Relaxed crystal structures

Ca7MnV8O16 (C2), relaxed in HSE06:
{"group": "C2", "cell": {"a": 10.885, "b": 12.788, "c": 6.333, "beta": 124.15}, "sites": [["Ca", "2a", 0, 0, 0], ["Ca", "2a", 0, 0.251, 0], ["Ca", "2a", 0, 0.5029, 0], ["Ca", "4c", 0.2473, 0.6275, 0.495], ["Ca", "4c", 0.2484, 0.8759, 0.4969], ["Mn", "2a", 0, 0.7539, 0], ["V", "2b", 0, 0.2486, 0.5], ["V", "2b", 0, 0.4991, 0.5], ["V", "2b", 0, 0.7484, 0.5], ["V", "2b", 0, 0.9981, 0.5], ["V", "4c", 0.2485, 0.8781, 0.9999], ["V", "4c", 0.2496, 0.129, 0.0003], ["O", "4c", 0.0069, 0.1245, 0.7401], ["O", "4c", 0.0082, 0.375, 0.7414], ["O", "4c", 0.0083, 0.8711, 0.7492], ["O", "4c", 0.0093, 0.629, 0.7507], ["O", "4c", 0.2411, 0.002, 0.7568], ["O", "4c", 0.241, 0.503, 0.7556], ["O", "4c", 0.2419, 0.7529, 0.7569], ["O", "4c", 0.2482, 0.2524, 0.7649]]}

Ca7AgV8O16 (C2), relaxed in HSE06:
{"group": "C2", "cell": {"a": 11.009, "b": 12.753, "c": 6.397, "beta": 124.83}, "sites": [["Ag", "2a", 0, 0, 0], ["Ca", "2a", 0, 0.247, 0], ["Ca", "2a", 0, 0.5016, 0], ["Ca", "2a", 0, 0.7539, 0], ["Ca", "4c", 0.239, 0.123, 0.4909], ["Ca", "4c", 0.2477, 0.8768, 0.4916], ["V", "2b", 0, 0.257, 0.5], ["V", "2b", 0, 0.5028, 0.5], ["V", "2b", 0, 0.744, 0.5], ["V", "2b", 0, 0.9964, 0.5], ["V", "4c", 0.2475, 0.6252, 0.9953], ["V", "4c", 0.2492, 0.8746, 0.9962], ["O", "4c", 0.0023, 0.6304, 0.7313], ["O", "4c", 0.007, 0.3787, 0.7451], ["O", "4c", 0.0094, 0.8598, 0.7208], ["O", "4c", 0.0149, 0.1297, 0.7345], ["O", "4c", 0.2353, 0.4998, 0.7553], ["O", "4c", 0.2386, 0.7487, 0.749], ["O", "4c", 0.242, 0.9998, 0.7567], ["O", "4c", 0.2434, 0.2509, 0.7594]]}

Ca7AgV8O16 (C2), relaxed in r2SCAN:
{"group": "C2", "cell": {"a": 11.008, "b": 12.685, "c": 6.39, "beta": 124.96}, "sites": [["Ag", "2a", 0, 0, 0], ["Ca", "2a", 0, 0.2478, 0], ["Ca", "2a", 0, 0.5014, 0], ["Ca", "2a", 0, 0.7534, 0], ["Ca", "4c", 0.2384, 0.1236, 0.4908], ["Ca", "4c", 0.2452, 0.8773, 0.491], ["V", "2b", 0, 0.2584, 0.5], ["V", "2b", 0, 0.5055, 0.5], ["V", "2b", 0, 0.7418, 0.5], ["V", "2b", 0, 0.9963, 0.5], ["V", "4c", 0.2457, 0.6261, 0.9928], ["V", "4c", 0.2496, 0.8753, 0.9973], ["O", "4c", 0.0017, 0.626, 0.7344], ["O", "4c", 0.0072, 0.3814, 0.7397], ["O", "4c", 0.0121, 0.8629, 0.7268], ["O", "4c", 0.0171, 0.1308, 0.7352], ["O", "4c", 0.2332, 0.5005, 0.7538], ["O", "4c", 0.2411, 0.0005, 0.7585], ["O", "4c", 0.2406, 0.7495, 0.7527], ["O", "4c", 0.2424, 0.2516, 0.7594]]}

Ca7InV8O16 (C2), relaxed in HSE06:
{"group": "C2", "cell": {"a": 11.092, "b": 12.884, "c": 6.413, "beta": 124.88}, "sites": [["Ca", "2a", 0, 0, 0], ["Ca", "2a", 0, 0.2507, 0], ["Ca", "2a", 0, 0.5041, 0], ["Ca", "4c", 0.2438, 0.8736, 0.4973], ["Ca", "4c", 0.2478, 0.6261, 0.492], ["In", "2a", 0, 0.7501, 0], ["V", "2b", 0, 0.0038, 0.5], ["V", "2b", 0, 0.2531, 0.5], ["V", "2b", 0, 0.4915, 0.5], ["V", "2b", 0, 0.7453, 0.5], ["V", "4c", 0.2484, 0.1224, 0.9998], ["V", "4c", 0.2478, 0.3758, 0.996], ["O", "4c", 0.0039, 0.3787, 0.7374], ["O", "4c", 0.0055, 0.1272, 0.7421], ["O", "4c", 0.0119, 0.6043, 0.7133], ["O", "4c", 0.0123, 0.8805, 0.7354], ["O", "4c", 0.2279, 0.2516, 0.7501], ["O", "4c", 0.2403, 0.4976, 0.7503], ["O", "4c", 0.2419, 0.7484, 0.7576], ["O", "4c", 0.2429, 0, 0.7582]]}

LiCa7V8O16 (C2/m), relaxed in r2SCAN:
{"group": "C2/m", "cell": {"a": 10.933, "b": 12.624, "c": 6.312, "beta": 124.92}, "sites": [["Li", "2a", 0, 0, 0], ["Ca", "2b", 0, 0.5, 0], ["Ca", "4g", 0, 0.2449, 0], ["Ca", "8j", 0.2481, 0.1228, 0.4901], ["V", "2c", 0, 0, 0.5], ["V", "2d", 0, 0.5, 0.5], ["V", "4h", 0, 0.2453, 0.5], ["V", "8j", 0.2462, 0.1254, 0.9933], ["O", "4i", 0.2409, 0, 0.7561], ["O", "4i", 0.2547, 0, 0.2295], ["O", "8j", 0.0073, 0.1193, 0.7403], ["O", "8j", 0.0096, 0.372, 0.741], ["O", "8j", 0.2402, 0.2499, 0.7555]]}

SrCa7V8O16 (C2), relaxed in r2SCAN:
{"group": "C2", "cell": {"a": 10.943, "b": 12.875, "c": 6.378, "beta": 124.03}, "sites": [["Sr", "2a", 0, 0, 0], ["Ca", "2a", 0, 0.2506, 0], ["Ca", "2a", 0, 0.4997, 0], ["Ca", "2a", 0, 0.7489, 0], ["Ca", "4c", 0.249, 0.3732, 0.4976], ["Ca", "4c", 0.2488, 0.6242, 0.4978], ["V", "2b", 0, 0.0025, 0.5], ["V", "2b", 0, 0.2546, 0.5], ["V", "2b", 0, 0.5026, 0.5], ["V", "2b", 0, 0.75, 0.5], ["V", "4c", 0.2489, 0.3703, 0.9999], ["V", "4c", 0.2495, 0.6216, 0.0011], ["O", "4c", 0.0093, 0.1306, 0.7338], ["O", "4c", 0.0087, 0.3766, 0.7438], ["O", "4c", 0.0092, 0.6255, 0.7442], ["O", "4c", 0.0092, 0.8717, 0.734], ["O", "4c", 0.2336, 0.4972, 0.7515], ["O", "4c", 0.2408, 0.9974, 0.7574], ["O", "4c", 0.2419, 0.2481, 0.7585], ["O", "4c", 0.2419, 0.7466, 0.759]]}

Ca7CuV8O16 (C2), relaxed in HSE06:
{"group": "C2", "cell": {"a": 10.972, "b": 12.659, "c": 6.353, "beta": 124.72}, "sites": [["Ca", "2a", 0, 0, 0], ["Ca", "2a", 0, 0.2572, 0], ["Ca", "2a", 0, 0.514, 0], ["Ca", "4c", 0.247, 0.8796, 0.4903], ["Ca", "4c", 0.2492, 0.6331, 0.49], ["Cu", "2a", 0, 0.7597, 0], ["V", "2b", 0, 0.0093, 0.5], ["V", "2b", 0, 0.2596, 0.5], ["V", "2b", 0, 0.5088, 0.5], ["V", "2b", 0, 0.7552, 0.5], ["V", "4c", 0.2483, 0.379, 0.9988], ["V", "4c", 0.248, 0.6313, 0.9942], ["O", "4c", 0.0061, 0.3848, 0.7423], ["O", "4c", 0.0072, 0.6392, 0.7296], ["O", "4c", 0.0081, 0.1316, 0.7451], ["O", "4c", 0.011, 0.8749, 0.7299], ["O", "4c", 0.237, 0.756, 0.7475], ["O", "4c", 0.2396, 0.2553, 0.7614], ["O", "4c", 0.2422, 0.0057, 0.758], ["O", "4c", 0.2423, 0.5059, 0.7559]]}

Ca7SnV8O16 (C2), relaxed in HSE06:
{"group": "C2", "cell": {"a": 10.972, "b": 12.923, "c": 6.39, "beta": 124.04}, "sites": [["Ca", "2a", 0, 0, 0], ["Ca", "2a", 0, 0.249, 0], ["Ca", "2a", 0, 0.7493, 0], ["Ca", "4c", 0.2491, 0.6244, 0.4995], ["Ca", "4c", 0.2495, 0.874, 0.4983], ["Sn", "2a", 0, 0.4984, 0], ["V", "2b", 0, 0.0023, 0.5], ["V", "2b", 0, 0.2483, 0.5], ["V", "2b", 0, 0.5033, 0.5], ["V", "2b", 0, 0.7564, 0.5], ["V", "4c", 0.2487, 0.8715, 0.9997], ["V", "4c", 0.2496, 0.6227, 0.9978], ["O", "4c", 0.0081, 0.1254, 0.7443], ["O", "4c", 0.0077, 0.877, 0.7453], ["O", "4c", 0.0089, 0.3721, 0.7359], ["O", "4c", 0.0093, 0.6323, 0.7308], ["O", "4c", 0.234, 0.9974, 0.7516], ["O", "4c", 0.2412, 0.4984, 0.7562], ["O", "4c", 0.2425, 0.2472, 0.7582], ["O", "4c", 0.2431, 0.7493, 0.758]]}

Ca7CrV8O16 (P1), relaxed in HSE06:
{"group": "P1", "cell": {"a": 6.299, "b": 8.413, "c": 8.503, "alpha": 80.1, "beta": 112.06, "gamma": 69.05}, "sites": [["Cr", "1a", 0.0045, 0.4956, 0.5056], ["Ca", "1a", 0.0038, 0.2515, 0.2521], ["Ca", "1a", 0.4964, 0.3762, 0.8731], ["Ca", "1a", 0.5053, 0.6228, 0.13], ["Ca", "1a", 0, 0.9997, 1.0008], ["Ca", "1a", -0.0052, 0.748, 0.7497], ["Ca", "1a", 0.5058, 0.8689, 0.3794], ["Ca", "1a", 0.4954, 0.1296, 0.6222], ["V", "1a", 0.5019, 0.998, 1.0024], ["V", "1a", 0.4932, 0.7511, 0.7511], ["V", "1a", -0.0042, 0.3778, 0.8723], ["V", "1a", 0.004, 0.6225, 0.1267], ["V", "1a", 0.4938, 0.5, 0.5006], ["V", "1a", 0.5044, 0.2481, 0.2501], ["V", "1a", 0.0006, 0.8732, 0.3761], ["V", "1a", -0.0001, 0.1279, 0.6253], ["O", "1a", 0.2412, 0.7425, 0.2579], ["O", "1a", 0.2408, 0.9923, 0.5085], ["O", "1a", 0.7269, 0.6201, 0.6376], ["O", "1a", 0.7345, 0.869, 0.8828], ["O", "1a", 0.7579, 0.2574, 0.7433], ["O", "1a", 0.7574, 0.5069, 0.9931], ["O", "1a", 0.2347, 0.6238, 0.6089], ["O", "1a", 0.2575, 0.8826, 0.8698], ["O", "1a", 0.2273, 0.2559, 0.7458], ["O", "1a", 0.2428, 0.4922, 0.0077], ["O", "1a", 0.742, 0.1167, 0.1321], ["O", "1a", 0.7626, 0.3776, 0.3951], ["O", "1a", 0.7798, 0.7381, 0.261], ["O", "1a", 0.7591, 0.008, 0.4932], ["O", "1a", 0.2646, 0.1305, 0.1182], ["O", "1a", 0.2691, 0.3789, 0.3615]]}
